Relaxed structures: Fm-3m TbN(100) on Fm-3m ZrO2(110)

3 cells of TbN(100) on 2 of ZrO2(110), with [011] along [1-10]; the film is strained by +3.4% and −2.5% in the plane and −0.1% along its normal. The learned potential PET-MAD placed the film on the substrate, for up to three pairs of terminations. DFT then relaxed up to 6 Å on each side of the interface, with the rest of the substrate held and the rest of the film rigid, and the same atoms of each slab alone.

The interface (27 N, 44 O, 27 Tb and 22 Zr atoms), relaxed in r2SCAN+rVV10:
120
Lattice="3.5926 0 0 0 10.1614 0 0 0 53.76" pbc="T T F"
O 1.797 1.227 7.005
O 1.796 3.863 7.005
O 1.797 6.308 7.005
O 1.796 8.944 7.005
Zr 0.001 5.079 7.269
Zr 0.001 10.16 7.269
Zr 1.798 2.539 8.659
Zr 1.798 7.62 8.659
O 0.001 1.272 8.842
O 0.002 3.796 8.841
O 0.001 6.353 8.842
O 0.002 8.877 8.841
O 1.797 1.271 10.635
O 1.797 3.819 10.636
O 1.797 6.352 10.635
O 1.797 8.9 10.636
Zr 0 0 10.709
Zr 0 5.081 10.709
O 0 1.27 12.424
Zr 1.796 2.54 12.424
O 0 3.811 12.424
O 0 6.351 12.424
Zr 1.796 7.621 12.424
O 0 8.891 12.424
Zr 0 0 14.22
O 1.796 1.27 14.22
O 1.796 3.811 14.22
Zr 0 5.081 14.22
O 1.796 6.351 14.22
O 1.796 8.891 14.22
O 0 1.27 16.017
Zr 1.796 2.54 16.017
O 0 3.811 16.017
O 0 6.351 16.017
Zr 1.796 7.621 16.017
O 0 8.891 16.017
Zr 0 0 17.813
O 1.796 1.27 17.813
O 1.796 3.811 17.813
Zr 0 5.081 17.813
O 1.796 6.351 17.813
O 1.796 8.891 17.813
O 0 1.27 19.609
Zr 1.796 2.54 19.609
O 0 3.811 19.609
O 0 6.351 19.609
Zr 1.796 7.621 19.609
O 0 8.891 19.609
O 1.796 1.341 21.373
O 1.796 3.907 21.383
Zr 3.592 5.14 21.383
O 1.796 6.45 21.442
O 1.797 8.974 21.419
Zr 0.001 10.126 21.373
O 0 1.235 23.134
Zr 1.796 2.532 23.129
O 0 3.734 23.14
O 3.592 6.293 23.255
O 3.592 8.822 23.262
Zr 1.795 7.602 23.427
Zr 0 0.128 24.884
O 1.796 1.347 24.919
O 1.796 3.782 24.931
Zr 0.001 4.918 24.881
O 1.796 6.28 25.108
O 1.797 9.012 25.107
Tb 1.798 2.534 26.908
N 3.592 0.73 27.085
N 0 4.351 27.094
Tb 1.797 6.043 27.395
Tb 1.798 9.188 27.402
N 0 7.624 27.567
N 1.796 2.539 29.616
Tb 0.002 0.869 29.675
Tb 0.002 4.202 29.673
N 1.796 5.891 29.774
Tb 0.003 7.614 29.828
N 1.796 9.352 29.776
N 0.001 0.844 32.181
Tb 1.797 2.537 32.181
N 0.001 4.231 32.181
Tb 1.797 5.925 32.181
N 0.001 7.618 32.181
Tb 1.797 9.312 32.181
Tb 0.001 0.844 34.637
N 1.797 2.537 34.637
Tb 0.001 4.231 34.637
N 1.797 5.925 34.637
Tb 0.001 7.618 34.637
N 1.797 9.312 34.637
N 0.001 0.844 37.094
Tb 1.797 2.537 37.094
N 0.001 4.231 37.094
Tb 1.797 5.925 37.094
N 0.001 7.618 37.094
Tb 1.797 9.312 37.094
Tb 0.001 0.844 39.55
N 1.797 2.537 39.55
Tb 0.001 4.231 39.55
N 1.797 5.925 39.55
Tb 0.001 7.618 39.55
N 1.797 9.312 39.55
N 0.001 0.844 42.006
Tb 1.797 2.537 42.006
N 0.001 4.231 42.006
Tb 1.797 5.925 42.006
N 0.001 7.618 42.006
Tb 1.797 9.312 42.006
Tb 0.005 0.845 44.443
Tb 0.005 4.232 44.443
Tb 0.005 7.619 44.443
N 1.792 2.536 44.458
N 1.792 5.923 44.458
N 1.792 9.31 44.458
N 3.589 0.841 46.774
Tb 1.797 2.536 46.806
N 3.589 4.228 46.774
Tb 1.797 5.923 46.806
N 3.589 7.615 46.774
Tb 1.797 9.31 46.806

The strained slab of Fm-3m TbN(100) alone (27 N and 27 Tb atoms), relaxed in r2SCAN+rVV10:
54
Lattice="3.5926 0 0 0 10.1614 0 0 0 33.6" pbc="T T F"
N 3.59 0.848 7.106
Tb 1.8 2.54 7.053
N 3.589 4.235 7.106
Tb 1.802 5.927 7.053
N 3.589 7.622 7.106
Tb 1.799 9.314 7.053
Tb 0.003 0.847 9.437
N 1.797 2.54 9.41
Tb 0.003 4.234 9.437
N 1.798 5.927 9.41
Tb 0.004 7.621 9.437
N 1.797 9.315 9.41
N 0.002 0.847 11.889
Tb 1.799 2.54 11.889
N 0.002 4.234 11.889
Tb 1.799 5.928 11.889
N 0.002 7.621 11.889
Tb 1.799 9.315 11.889
Tb 0.002 0.847 14.345
N 1.799 2.54 14.345
Tb 0.002 4.234 14.345
N 1.799 5.928 14.345
Tb 0.002 7.621 14.345
N 1.799 9.315 14.345
N 0.002 0.847 16.802
Tb 1.799 2.54 16.802
N 0.002 4.234 16.802
Tb 1.799 5.928 16.802
N 0.002 7.621 16.802
Tb 1.799 9.315 16.802
Tb 0.002 0.847 19.258
N 1.799 2.54 19.258
Tb 0.002 4.234 19.258
N 1.799 5.928 19.258
Tb 0.002 7.621 19.258
N 1.799 9.315 19.258
N 0.002 0.847 21.714
Tb 1.799 2.54 21.714
N 0.002 4.234 21.714
Tb 1.799 5.928 21.714
N 0.002 7.621 21.714
Tb 1.799 9.315 21.714
Tb 0.006 0.848 24.151
N 1.793 2.539 24.166
Tb 0.006 4.235 24.151
N 1.793 5.926 24.166
Tb 0.006 7.622 24.151
N 1.793 9.313 24.166
N 3.59 0.844 26.482
Tb 1.799 2.539 26.514
N 3.59 4.231 26.482
Tb 1.799 5.926 26.514
N 3.59 7.618 26.482
Tb 1.799 9.313 26.514
